Relaxed structures from a DFT study of Mo on Al's site at the antiphase boundary on (112) in NiAl (Pm-3m)

They can include metastable forms and reference structures, such as a clean host or a free molecule. Learned potentials proposed many of the starting structures, and made any amorphous part.

A guest at one site (Al83MoNi84), relaxed in r2SCAN:
168
Lattice="8.1003 0 0 0 9.9208 0 -2.0251 -2.4997 24.6949" pbc="T T T"
Al 2.024 0.834 0.507
Al 6.076 0.834 0.507
Ni 2.025 3.315 0.511
Ni 6.074 3.315 0.512
Al 2.024 5.794 0.507
Al 6.076 5.793 0.509
Ni 2.026 8.274 0.51
Ni 6.075 8.274 0.509
Ni 0 1.657 1.677
Ni 4.05 1.656 1.676
Al 0.001 4.138 1.678
Al 4.05 4.137 1.676
Ni 0.001 6.619 1.679
Ni 4.05 6.615 1.677
Al 0 9.099 1.676
Al 4.05 9.097 1.675
Ni 2.028 0.003 2.845
Ni 6.072 0.002 2.844
Al 2.024 2.483 2.844
Al 6.077 2.482 2.844
Al 2.025 7.443 2.844
Al 6.076 7.442 2.844
Ni 2.026 4.966 2.851
Ni 6.074 4.963 2.851
Al 0 0.826 4.013
Al 4.05 0.826 4.014
Ni 0 3.303 4.016
Ni 4.05 3.3 4.009
Al 0 5.786 4.016
Al 4.051 5.785 4.016
Ni 0 8.264 4.009
Ni 4.051 8.264 4.007
Ni 2.026 1.654 5.182
Ni 6.074 1.653 5.182
Al 2.025 4.132 5.182
Al 6.075 4.131 5.183
Ni 2.031 6.611 5.183
Ni 6.07 6.612 5.184
Al 2.024 9.094 5.176
Al 6.076 9.094 5.175
Ni 0 -0.001 6.345
Ni 4.05 0.003 6.349
Al 0 2.476 6.36
Al 4.051 2.479 6.357
Ni 0 4.957 6.351
Ni 4.05 4.963 6.355
Al 0 7.438 6.353
Al 4.05 7.439 6.357
Al 2.027 0.83 7.517
Al 6.073 0.83 7.518
Ni 2.033 3.314 7.513
Ni 6.069 3.315 7.514
Al 2.026 5.79 7.516
Al 6.074 5.79 7.517
Ni 2.026 8.271 7.496
Ni 6.074 8.27 7.496
Al 4.05 -0.857 8.693
Al -0.001 -0.85 8.703
Ni 0 1.626 8.722
Ni 4.05 1.641 8.72
Al 0 4.106 8.695
Al 4.051 4.096 8.706
Ni 0 6.594 8.705
Ni 4.05 6.593 8.724
Ni 1.996 0.031 9.818
Ni 6.103 0.031 9.82
Ni 2.02 4.997 9.808
Ni 6.079 4.998 9.808
Al 2.022 7.505 9.829
Al 6.078 7.504 9.83
Al 2.021 2.534 9.862
Al 6.081 2.535 9.863
Al 4.049 0.641 10.965
Al 4.05 5.603 10.976
Al 0 5.675 10.977
Mo 0.001 0.776 11.109
Ni 4.05 3.125 11.111
Ni 0.004 3.235 11.11
Ni 0.001 8.138 11.112
Ni 4.049 8.059 11.09
Ni 2.057 -0.692 12.273
Ni 6.042 -0.695 12.272
Ni 2.034 4.304 12.272
Ni 6.069 4.301 12.271
Al 2.057 1.805 12.407
Al 6.044 1.801 12.407
Al 2.04 6.763 12.388
Al 6.061 6.761 12.389
Al -0.001 -0.07 13.545
Al 0 4.893 13.527
Al 4.051 4.911 13.54
Ni 0 7.394 13.545
Ni 4.05 7.457 13.546
Al 4.05 -0.033 13.555
Ni 0 2.439 13.554
Ni 4.051 2.46 13.579
Ni 2.026 5.81 14.647
Ni 6.075 5.809 14.648
Ni 2.033 0.847 14.68
Ni 6.065 0.845 14.681
Al 2.028 3.34 14.68
Al 6.072 3.339 14.68
Al 2.025 8.295 14.681
Al 6.076 8.294 14.682
Al 0 6.605 15.849
Al 4.05 6.617 15.847
Ni 0 -0.829 15.857
Ni 4.05 -0.831 15.879
Al 0 1.645 15.859
Al 4.05 1.657 15.868
Ni 0 4.104 15.851
Ni 4.05 4.134 15.87
Al 2.023 -0.001 17.027
Al 6.077 -0.002 17.028
Ni 2.021 2.48 17.03
Ni 6.079 2.478 17.03
Al 2.021 4.964 17.011
Al 6.079 4.964 17.012
Ni 2.021 7.436 17.02
Ni 6.079 7.435 17.021
Al 0 -1.655 18.192
Al 4.05 -1.657 18.197
Ni 0 0.828 18.196
Ni 4.05 0.826 18.187
Al 0 3.307 18.194
Al 4.05 3.308 18.195
Ni 0 5.785 18.19
Ni 4.05 5.785 18.181
Ni 2.023 -0.824 19.372
Ni 6.077 -0.824 19.372
Al 2.026 1.654 19.363
Al 6.074 1.653 19.363
Ni 2.022 4.139 19.362
Ni 6.078 4.139 19.363
Al 2.025 6.616 19.357
Al 6.075 6.615 19.358
Al 0 0.001 20.531
Al 4.05 -0.002 20.53
Ni 0 2.48 20.53
Ni 4.05 2.479 20.525
Al -0.001 4.962 20.529
Al 4.05 4.959 20.527
Ni 0 7.443 20.532
Ni 4.05 7.436 20.53
Al 2.027 -1.658 21.7
Al 6.073 -1.659 21.7
Ni 2.025 0.822 21.701
Ni 6.075 0.821 21.7
Al 2.026 3.303 21.698
Al 6.074 3.302 21.698
Ni 2.025 5.784 21.696
Ni 6.075 5.784 21.697
Ni 0 -0.836 22.862
Ni 4.05 -0.834 22.866
Al -0.001 1.646 22.868
Al 4.051 1.645 22.867
Ni 0 4.127 22.862
Ni 4.05 4.124 22.864
Al 0 6.605 22.868
Al 4.05 6.605 22.868
Al 2.025 -0.01 24.035
Al 6.075 -0.01 24.036
Ni 2.025 2.469 24.033
Ni 6.075 2.469 24.034
Al 2.025 4.949 24.034
Al 6.075 4.949 24.035
Ni 2.025 7.43 24.035
Ni 6.076 7.43 24.033

A guest at one site (Al83MoNi84), relaxed in r2SCAN:
168
Lattice="8.1003 0 0 0 9.9208 0 -2.0251 -2.4997 24.6949" pbc="T T T"
Al 2.025 0.835 0.506
Al 6.075 0.835 0.505
Ni 2.025 3.314 0.51
Ni 6.075 3.316 0.508
Al 2.026 5.794 0.51
Al 6.075 5.795 0.506
Ni 2.026 8.277 0.515
Ni 6.075 8.274 0.507
Ni -0.002 1.66 1.673
Ni 4.053 1.661 1.675
Al 0.001 4.141 1.676
Al 4.049 4.142 1.676
Ni -0.002 6.622 1.681
Ni 4.052 6.623 1.681
Al 0 9.101 1.674
Al 4.05 9.101 1.674
Ni 2.025 0.003 2.844
Ni 6.076 0.01 2.841
Al 2.025 2.484 2.842
Al 6.075 2.489 2.843
Ni 6.075 4.967 2.845
Al 2.025 7.443 2.845
Al 6.076 7.447 2.844
Ni 2.025 4.963 2.856
Al 0 0.832 4.009
Al 4.051 0.832 4.009
Ni 0.002 3.306 4.01
Ni 4.047 3.307 4.01
Al 0.001 5.788 4.017
Al 4.049 5.788 4.017
Ni -0.002 8.269 4.01
Ni 4.054 8.268 4.009
Ni 2.025 1.652 5.171
Ni 6.075 1.669 5.18
Al 2.025 4.132 5.199
Al 6.075 4.146 5.176
Ni 2.025 6.617 5.183
Ni 6.076 6.626 5.182
Al 2.026 9.099 5.177
Al 6.075 9.106 5.173
Ni -0.002 0.002 6.335
Ni 4.053 0.003 6.335
Al 0.006 2.486 6.358
Al 4.044 2.486 6.358
Ni -0.004 4.97 6.356
Ni 4.054 4.969 6.355
Al 0 7.444 6.352
Al 4.05 7.445 6.352
Al 6.075 0.841 7.514
Al 2.025 0.852 7.512
Ni 6.075 3.332 7.496
Al 2.025 5.811 7.508
Al 6.075 5.803 7.52
Ni 2.025 8.282 7.502
Ni 6.075 8.282 7.497
Ni 2.025 3.326 7.578
Al -0.002 -0.839 8.689
Al 4.053 -0.839 8.689
Ni 0.002 1.649 8.723
Ni 4.048 1.651 8.723
Al -0.007 4.123 8.708
Al 4.057 4.123 8.708
Ni 0 6.618 8.721
Ni 4.05 6.617 8.721
Ni 6.076 0.027 9.809
Ni 2.025 0.059 9.784
Al 6.076 2.544 9.827
Ni 6.076 5.01 9.805
Ni 2.024 5.065 9.801
Al 2.025 7.543 9.845
Al 6.076 7.511 9.828
Mo 2.025 2.557 9.992
Al 0.007 0.68 10.988
Al 4.044 0.678 10.987
Al -0.011 5.64 10.989
Al 4.061 5.639 10.988
Ni -0.018 8.102 11.111
Ni 4.069 8.1 11.11
Ni -0.061 3.164 11.156
Ni 4.114 3.161 11.154
Ni 2.027 -0.671 12.242
Ni 2.027 4.274 12.232
Ni 6.073 -0.623 12.256
Ni 6.075 4.345 12.285
Al 6.075 1.834 12.397
Al 2.026 6.768 12.381
Al 6.074 6.8 12.392
Al 2.026 1.777 12.45
Al -0.003 -0.086 13.535
Al 4.052 -0.082 13.537
Al 0.002 4.881 13.536
Al 4.049 4.884 13.537
Ni 0 2.435 13.583
Ni 4.05 2.439 13.583
Ni 0.006 7.384 13.563
Ni 4.044 7.389 13.564
Ni 2.025 5.782 14.63
Ni 2.025 0.821 14.66
Ni 6.075 0.834 14.652
Al 2.025 3.322 14.693
Al 6.075 3.333 14.683
Ni 6.075 5.802 14.653
Al 2.024 8.279 14.673
Al 6.075 8.291 14.672
Ni 0.007 -0.844 15.867
Ni 4.042 -0.843 15.866
Al 0 1.636 15.862
Al 4.05 1.637 15.862
Ni 0.004 4.119 15.871
Ni 4.046 4.121 15.87
Al 0.002 6.599 15.852
Al 4.048 6.6 15.851
Al 2.024 -0.01 17.023
Al 6.075 -0.011 17.016
Ni 2.025 2.467 17.032
Ni 6.075 2.464 17.016
Al 2.025 4.953 17.017
Al 6.075 4.953 17.015
Ni 2.025 7.425 17.02
Ni 6.075 7.425 17.012
Al -0.001 -1.664 18.193
Al 4.05 -1.664 18.192
Ni -0.001 0.816 18.197
Ni 4.051 0.815 18.195
Al -0.002 3.296 18.195
Al 4.052 3.296 18.195
Ni 0.002 5.777 18.187
Ni 4.047 5.777 18.187
Ni 2.025 -0.827 19.371
Ni 6.075 -0.83 19.365
Al 2.025 1.647 19.362
Al 6.075 1.648 19.359
Ni 2.025 4.131 19.365
Ni 6.075 4.132 19.363
Al 2.024 6.609 19.359
Al 6.075 6.608 19.355
Al -0.002 -0.007 20.531
Al 4.052 -0.007 20.531
Ni -0.001 2.471 20.527
Ni 4.051 2.473 20.529
Al -0.001 4.953 20.529
Al 4.05 4.954 20.528
Ni -0.001 7.433 20.528
Ni 4.051 7.433 20.526
Al 2.025 -1.664 21.699
Al 6.075 -1.662 21.698
Ni 2.025 0.817 21.697
Ni 6.075 0.82 21.7
Al 2.024 3.298 21.698
Al 6.076 3.299 21.697
Ni 2.024 5.778 21.695
Ni 6.075 5.779 21.697
Ni 0.001 -0.839 22.863
Ni 4.051 -0.839 22.863
Al 0 1.642 22.868
Al 4.05 1.643 22.867
Ni 0 4.121 22.863
Ni 4.05 4.12 22.861
Al 0 6.601 22.868
Al 4.05 6.601 22.865
Al 2.025 -0.011 24.034
Al 6.076 -0.01 24.034
Ni 2.025 2.467 24.033
Ni 6.075 2.469 24.034
Al 2.024 4.947 24.034
Al 6.077 4.948 24.035
Ni 2.027 7.428 24.034
Ni 6.074 7.429 24.032

A guest at one site (Al83MoNi84), relaxed in r2SCAN:
168
Lattice="8.1003 0 0 0 9.9208 0 -2.0251 -2.4997 24.6949" pbc="T T T"
Al 2.024 0.836 0.502
Al 6.076 0.836 0.502
Ni 2.026 3.319 0.513
Ni 6.073 3.317 0.511
Al 2.025 5.796 0.506
Al 6.076 5.796 0.506
Ni 2.027 8.277 0.508
Ni 6.073 8.277 0.508
Ni 0 1.657 1.679
Ni 4.05 1.659 1.671
Al -0.001 4.139 1.676
Al 4.051 4.142 1.674
Ni 0 6.617 1.675
Ni 4.051 6.626 1.671
Al 0 9.098 1.674
Al 4.05 9.102 1.671
Ni 2.027 0.006 2.839
Ni 6.073 0.005 2.839
Al 2.025 2.484 2.841
Al 6.076 2.484 2.841
Ni 2.029 4.962 2.845
Ni 6.072 4.963 2.847
Al 2.023 7.443 2.841
Al 6.077 7.443 2.841
Al 0 0.828 4.015
Al 4.05 0.838 4.009
Ni 0 3.301 4.008
Ni 4.05 3.314 4.003
Al 0 5.789 4.015
Al 4.05 5.797 4.008
Ni 0 8.261 4.004
Ni 4.05 8.273 3.998
Ni 2.03 1.669 5.177
Ni 6.07 1.669 5.178
Al 2.025 4.144 5.176
Al 6.076 4.143 5.177
Ni 2.028 6.617 5.18
Ni 6.071 6.617 5.18
Al 2.026 9.105 5.172
Al 6.074 9.104 5.173
Ni 4.05 0.025 6.341
Ni 4.05 4.982 6.345
Ni -0.001 0 6.364
Al 0 2.486 6.359
Al 4.05 2.493 6.358
Ni 0 4.963 6.355
Al 0 7.438 6.363
Al 4.049 7.452 6.352
Al 2.032 0.861 7.515
Al 6.068 0.859 7.516
Ni 2.032 3.342 7.502
Ni 6.067 3.341 7.502
Al 2.026 5.811 7.524
Al 6.074 5.808 7.525
Ni 2.036 8.3 7.502
Ni 6.063 8.296 7.502
Mo 0 -0.84 8.728
Al 4.051 -0.827 8.701
Ni 4.05 1.67 8.731
Al 0 4.117 8.701
Al 4.051 4.129 8.697
Ni 4.05 6.608 8.73
Ni 0.001 1.663 8.753
Ni -0.001 6.584 8.767
Ni 2.026 0.078 9.817
Ni 6.076 0.074 9.821
Al 2.033 2.575 9.844
Al 6.067 2.572 9.845
Ni 2.033 5.006 9.82
Ni 6.069 5.006 9.822
Al 2.051 7.519 9.849
Al 6.049 7.517 9.849
Al 0.001 0.681 11.027
Al 4.05 0.685 10.994
Al 0.001 5.61 11.013
Al 4.05 5.644 10.99
Ni 0 3.139 11.11
Ni 4.051 3.166 11.122
Ni 0 8.074 11.094
Ni 4.051 8.1 11.138
Ni 2.005 -0.653 12.258
Ni 6.096 -0.655 12.259
Ni 2.006 4.31 12.276
Ni 6.094 4.307 12.277
Al 2.039 1.821 12.394
Al 6.063 1.819 12.394
Al 2.028 6.771 12.401
Al 6.072 6.769 12.401
Al 4.05 -0.09 13.528
Al 4.05 4.875 13.533
Al 0 -0.077 13.56
Ni 0 2.43 13.551
Ni 4.051 2.425 13.576
Al 0 4.887 13.558
Ni 0 7.403 13.561
Ni 4.05 7.382 13.577
Ni 2.026 0.834 14.647
Ni 6.074 0.832 14.647
Al 2.024 3.324 14.678
Al 6.077 3.323 14.679
Ni 2.025 5.79 14.657
Ni 6.076 5.79 14.658
Al 2.026 8.285 14.679
Al 6.075 8.284 14.679
Ni 0 -0.846 15.875
Ni 4.05 -0.849 15.864
Al 0 1.639 15.852
Al 4.05 1.633 15.857
Ni 0 4.118 15.881
Ni 4.05 4.111 15.867
Al 0 6.6 15.856
Al 4.05 6.594 15.859
Al 2.026 -0.008 17.014
Al 6.074 -0.009 17.014
Ni 2.022 2.468 17.022
Ni 6.077 2.467 17.023
Al 2.026 4.952 17.019
Al 6.074 4.951 17.02
Ni 2.024 7.425 17.024
Ni 6.076 7.424 17.024
Al 0 -1.664 18.195
Al 4.05 -1.666 18.192
Ni 0 0.814 18.187
Ni 4.05 0.814 18.189
Al -0.001 3.295 18.197
Al 4.05 3.293 18.194
Ni 0 5.778 18.193
Ni 4.05 5.773 18.193
Ni 2.026 -0.831 19.363
Ni 6.074 -0.833 19.363
Al 2.025 1.645 19.358
Al 6.075 1.644 19.359
Ni 2.026 4.13 19.365
Ni 6.075 4.129 19.367
Al 2.026 6.606 19.36
Al 6.074 6.606 19.36
Al -0.001 -0.008 20.528
Al 4.05 -0.009 20.529
Ni 0 2.471 20.525
Ni 4.05 2.47 20.526
Al 0 4.951 20.53
Al 4.05 4.951 20.53
Ni 0 7.43 20.522
Ni 4.05 7.433 20.526
Al 2.025 -1.663 21.697
Al 6.075 -1.663 21.698
Ni 2.025 0.817 21.695
Ni 6.075 0.817 21.697
Al 2.025 3.295 21.697
Al 6.075 3.295 21.699
Ni 2.025 5.776 21.697
Ni 6.075 5.777 21.695
Ni 0 -0.839 22.861
Ni 4.05 -0.837 22.862
Al -0.001 1.641 22.866
Al 4.051 1.641 22.866
Ni 0.001 4.121 22.862
Ni 4.05 4.12 22.862
Al -0.001 6.603 22.864
Al 4.051 6.603 22.864
Al 2.025 -0.011 24.031
Al 6.076 -0.011 24.034
Ni 2.025 2.467 24.034
Ni 6.076 2.47 24.036
Al 2.025 4.949 24.031
Al 6.075 4.949 24.033
Ni 2.024 7.428 24.032
Ni 6.075 7.428 24.035

A guest at one site (Al83MoNi84), relaxed in r2SCAN:
168
Lattice="8.1003 0 0 0 9.9208 0 -2.0251 -2.4997 24.6949" pbc="T T T"
Mo 2.025 0.837 0.514
Al 6.075 0.837 0.509
Ni 2.025 3.328 0.516
Ni 6.075 3.331 0.513
Al 2.025 5.797 0.508
Al 6.075 5.798 0.509
Ni 2.024 8.268 0.515
Ni 6.075 8.265 0.513
Ni -0.004 1.667 1.691
Ni 4.056 1.67 1.69
Al -0.002 4.147 1.685
Al 4.052 4.149 1.685
Ni -0.004 6.618 1.685
Ni 4.055 6.618 1.685
Al -0.011 9.098 1.688
Al 4.061 9.099 1.688
Ni 2.026 0.009 2.868
Ni 6.076 0.01 2.868
Al 2.026 2.504 2.869
Al 6.076 2.496 2.861
Ni 2.025 4.987 2.858
Ni 6.076 4.976 2.861
Al 2.025 7.453 2.858
Al 6.076 7.455 2.852
Al -0.002 0.844 4.035
Al 4.053 0.844 4.035
Ni -0.006 3.327 4.03
Ni 4.057 3.327 4.029
Al 0 5.805 4.029
Al 4.051 5.805 4.028
Ni -0.006 8.275 4.03
Ni 4.056 8.275 4.029
Ni 2.026 1.681 5.21
Ni 6.076 1.675 5.209
Al 2.025 4.16 5.193
Al 6.076 4.155 5.197
Ni 2.026 6.643 5.197
Ni 6.075 6.636 5.198
Al 2.026 9.118 5.2
Al 6.075 9.114 5.195
Ni -0.002 0.029 6.374
Ni 4.053 0.029 6.374
Al 0.002 2.504 6.375
Al 4.049 2.504 6.375
Ni -0.003 4.992 6.367
Ni 4.054 4.991 6.366
Al 0 7.462 6.373
Al 4.051 7.463 6.373
Al 2.025 0.856 7.536
Al 6.075 0.855 7.537
Ni 2.026 3.341 7.518
Ni 6.075 3.333 7.521
Al 2.026 5.816 7.531
Al 6.075 5.815 7.532
Ni 2.026 8.298 7.514
Ni 6.076 8.301 7.519
Al 0.001 -0.837 8.712
Al 4.049 -0.837 8.712
Ni -0.002 1.656 8.739
Ni 4.053 1.656 8.739
Al 0 4.123 8.709
Al 4.051 4.124 8.709
Ni -0.001 6.614 8.734
Ni 4.052 6.615 8.734
Ni 2.025 0.055 9.818
Ni 6.075 0.055 9.821
Al 2.025 2.565 9.845
Al 6.076 2.567 9.849
Ni 2.025 5.01 9.814
Ni 6.076 5.016 9.818
Al 2.025 7.525 9.845
Al 6.076 7.527 9.846
Al 0.001 0.673 10.994
Al 4.049 0.673 10.994
Al 0.002 5.634 10.993
Al 4.049 5.634 10.992
Ni 0.001 3.143 11.112
Ni 4.05 3.143 11.112
Ni 0 8.101 11.109
Ni 4.052 8.099 11.11
Ni 2.026 -0.656 12.263
Ni 6.076 -0.657 12.267
Ni 2.025 4.305 12.265
Ni 6.075 4.302 12.267
Al 2.024 1.813 12.387
Al 6.076 1.811 12.389
Al 2.026 6.772 12.387
Al 6.075 6.771 12.386
Al 0.001 -0.082 13.535
Al 4.05 -0.084 13.534
Al 0 4.877 13.534
Al 4.05 4.875 13.534
Ni 0 2.43 13.562
Ni 4.05 2.428 13.559
Ni 0 7.391 13.557
Ni 4.051 7.388 13.56
Ni 2.025 0.828 14.64
Ni 6.075 0.829 14.642
Ni 2.026 5.788 14.641
Ni 6.075 5.788 14.641
Al 2.025 3.32 14.671
Al 6.076 3.319 14.672
Al 2.024 8.281 14.67
Al 6.076 8.281 14.669
Al 0 1.632 15.848
Al 4.05 1.63 15.845
Al 0 6.592 15.845
Al 4.05 6.589 15.844
Ni 0 -0.852 15.863
Ni 4.05 -0.854 15.862
Ni 0 4.112 15.864
Ni 4.05 4.105 15.864
Al 2.024 -0.015 17.004
Al 6.076 -0.015 17.004
Ni 2.027 2.461 17.016
Ni 6.073 2.459 17.016
Al 2.025 4.945 17.008
Al 6.075 4.944 17.007
Ni 2.027 7.419 17.01
Ni 6.073 7.418 17.01
Al 0 -1.675 18.181
Al 4.05 -1.674 18.182
Ni -0.001 0.807 18.183
Ni 4.05 0.804 18.177
Al 0 3.286 18.187
Al 4.05 3.287 18.187
Ni -0.001 5.765 18.178
Ni 4.05 5.771 18.177
Ni 2.027 -0.84 19.349
Ni 6.072 -0.841 19.349
Al 2.025 1.637 19.348
Al 6.075 1.636 19.348
Al 2.023 6.595 19.347
Al 6.076 6.595 19.347
Ni 2.029 4.118 19.356
Ni 6.071 4.119 19.357
Al -0.001 -0.016 20.516
Al 4.05 -0.012 20.518
Ni -0.001 2.458 20.519
Ni 4.05 2.465 20.519
Al 0 4.942 20.52
Al 4.049 4.947 20.517
Ni -0.001 7.42 20.507
Ni 4.05 7.427 20.508
Al 2.026 -1.67 21.683
Al 6.073 -1.671 21.683
Ni 2.031 0.816 21.683
Ni 6.069 0.816 21.683
Al 2.025 3.29 21.688
Al 6.075 3.289 21.689
Ni 2.03 5.764 21.683
Ni 6.069 5.764 21.683
Ni 4.05 -0.838 22.846
Al -0.001 6.589 22.848
Ni -0.001 -0.843 22.852
Al 0 1.638 22.859
Al 4.05 1.637 22.864
Ni 0 4.105 22.856
Ni 4.05 4.118 22.853
Al 4.049 6.597 22.856
Al 2.035 -0.004 24.027
Al 6.065 -0.005 24.027
Ni 2.029 2.475 24.03
Ni 6.07 2.475 24.031
Al 2.026 4.947 24.03
Al 6.073 4.945 24.03
Ni 2.028 7.426 24.024
Ni 6.07 7.424 24.025

A guest at one site (Al83MoNi84), relaxed in r2SCAN:
168
Lattice="8.1003 0 0 0 9.9208 0 -2.0251 -2.4997 24.6949" pbc="T T T"
Al 2.015 0.832 0.518
Al 6.086 0.833 0.518
Ni 2.023 3.323 0.526
Ni 6.079 3.325 0.525
Al 2.023 5.802 0.515
Al 6.077 5.803 0.515
Ni 2.021 8.274 0.52
Ni 6.08 8.275 0.519
Ni 0.001 1.663 1.697
Ni 4.051 1.666 1.693
Al 0.001 4.15 1.692
Al 4.051 4.159 1.7
Ni 0.001 6.629 1.69
Ni 4.05 6.641 1.686
Al 0 9.11 1.683
Al 4.05 9.109 1.688
Ni 2.019 0.012 2.865
Ni 6.082 0.012 2.865
Al 2.024 2.497 2.864
Al 6.077 2.497 2.863
Ni 2.019 4.985 2.866
Ni 6.082 4.985 2.866
Al 2.025 7.458 2.858
Al 6.076 7.458 2.857
Al 0 0.84 4.031
Al 4.051 0.844 4.034
Ni 0.001 3.318 4.033
Ni 4.051 3.324 4.035
Al 0.001 5.802 4.032
Al 4.05 5.807 4.028
Ni 0 8.279 4.022
Ni 4.051 8.286 4.021
Ni 2.023 1.678 5.204
Ni 6.078 1.678 5.204
Al 2.027 4.16 5.195
Al 6.074 4.16 5.195
Ni 2.022 6.641 5.197
Ni 6.08 6.64 5.196
Al 2.025 9.118 5.194
Al 6.076 9.118 5.194
Ni 0 0.029 6.37
Ni 4.051 0.025 6.364
Al 0 2.499 6.375
Al 4.05 2.5 6.375
Ni 0 4.982 6.371
Ni 4.051 4.989 6.369
Al 0 7.46 6.37
Al 4.051 7.461 6.369
Al 2.026 0.852 7.535
Al 6.074 0.852 7.535
Ni 2.023 3.336 7.517
Ni 6.078 3.336 7.517
Al 2.025 5.813 7.531
Al 6.076 5.814 7.532
Ni 2.024 8.293 7.512
Ni 6.077 8.295 7.512
Al 0 -0.836 8.708
Al 4.05 -0.837 8.706
Ni 0 1.656 8.737
Ni 4.05 1.656 8.736
Al 0 4.124 8.711
Al 4.051 4.123 8.708
Ni 0 6.617 8.735
Ni 4.051 6.612 8.733
Ni 2.024 0.052 9.818
Ni 6.076 0.054 9.82
Al 2.026 2.565 9.845
Al 6.074 2.567 9.846
Ni 2.024 5.014 9.817
Ni 6.076 5.017 9.82
Al 2.026 7.526 9.844
Al 6.076 7.528 9.843
Al 0.001 0.673 10.991
Al 4.049 0.671 10.99
Al 0.001 5.635 10.993
Al 4.049 5.632 10.991
Ni 0.001 3.141 11.109
Ni 4.048 3.139 11.113
Ni 0.001 8.103 11.11
Ni 4.05 8.1 11.109
Ni 2.027 -0.658 12.264
Ni 6.074 -0.66 12.267
Ni 2.025 4.302 12.268
Ni 6.074 4.299 12.267
Al 2.026 1.81 12.387
Al 6.074 1.808 12.385
Al 2.027 6.77 12.386
Al 6.074 6.767 12.383
Al 0.001 -0.086 13.531
Al 4.049 -0.083 13.532
Al 0 4.874 13.534
Al 4.049 4.876 13.533
Ni -0.001 2.428 13.557
Ni 4.051 2.429 13.559
Ni -0.001 7.385 13.557
Ni 4.051 7.388 13.559
Ni 2.025 0.826 14.641
Ni 6.075 0.825 14.639
Ni 2.025 5.79 14.644
Ni 6.075 5.785 14.641
Al 2.025 3.318 14.671
Al 6.075 3.318 14.669
Al 2.025 8.279 14.669
Al 6.075 8.278 14.666
Al 0.001 1.629 15.842
Al 4.049 1.63 15.842
Al -0.001 6.588 15.845
Al 4.05 6.589 15.845
Ni -0.003 -0.855 15.86
Ni 4.052 -0.855 15.86
Ni -0.002 4.107 15.865
Ni 4.051 4.109 15.865
Al 2.025 -0.019 17.001
Al 6.075 -0.017 17.001
Ni 2.024 2.456 17.013
Ni 6.075 2.453 17.007
Al 2.024 4.941 17.008
Al 6.075 4.942 17.007
Ni 2.024 7.413 17.008
Ni 6.075 7.42 17.006
Al 0.001 -1.679 18.182
Al 4.048 -1.679 18.181
Ni -0.003 0.803 18.173
Ni 4.052 0.803 18.172
Al 0 3.283 18.183
Al 4.05 3.283 18.183
Ni -0.004 5.762 18.181
Ni 4.054 5.761 18.18
Ni 2.024 -0.843 19.342
Ni 6.075 -0.837 19.344
Al 2.025 1.637 19.343
Al 6.075 1.641 19.346
Al 2.025 6.595 19.349
Al 6.075 6.599 19.345
Ni 2.024 4.115 19.355
Ni 6.075 4.123 19.355
Al -0.002 -0.016 20.513
Al 4.051 -0.016 20.513
Ni -0.006 2.469 20.512
Ni 4.056 2.469 20.512
Al -0.001 4.944 20.52
Al 4.05 4.944 20.519
Ni -0.007 7.417 20.511
Ni 4.056 7.417 20.511
Al 2.024 -1.678 21.677
Al 6.074 -1.669 21.685
Ni 2.024 0.815 21.684
Ni 6.075 0.818 21.68
Al 2.025 3.293 21.689
Al 6.075 3.292 21.694
Ni 2.025 5.761 21.69
Ni 6.075 5.773 21.687
Ni -0.004 -0.844 22.851
Ni 4.053 -0.842 22.851
Al -0.011 1.648 22.859
Al 4.06 1.649 22.859
Ni -0.005 4.127 22.858
Ni 4.054 4.128 22.857
Al -0.002 6.599 22.862
Al 4.052 6.6 22.862
Mo 2.025 -0.009 24.036
Al 6.075 -0.009 24.036
Ni 2.025 2.481 24.037
Ni 6.075 2.483 24.037
Al 2.025 4.951 24.036
Al 6.075 4.951 24.036
Ni 2.025 7.421 24.035
Ni 6.076 7.419 24.035
